Relaxed crystal structures

Sc3Zr3FeSb2 (P-62m), relaxed in PBEsol:
{"group": "P-62m", "cell": {"a": 7.724, "c": 3.634}, "sites": [["Zr", "3g", 0.2377, 0, 0.5], ["Sc", "3f", 0.6047, 0, 0], ["Fe", "1a", 0, 0, 0], ["Sb", "2d", "1/3", "2/3", 0.5]]}

Zr6FeIn2 (P-62m), relaxed in PBEsol:
{"group": "P-62m", "cell": {"a": 8.058, "c": 3.322}, "sites": [["Zr", "3g", 0.2411, 0, 0.5], ["Zr", "3f", 0.6158, 0, 0], ["Fe", "1a", 0, 0, 0], ["In", "2d", "1/3", "2/3", 0.5]]}

Zr6FeZn2 (P-62m), relaxed in PBEsol:
{"group": "P-62m", "cell": {"a": 7.807, "c": 3.232}, "sites": [["Zr", "3g", 0.2496, 0, 0.5], ["Zr", "3f", 0.6035, 0, 0], ["Fe", "1a", 0, 0, 0], ["Zn", "2d", "1/3", "2/3", 0.5]]}
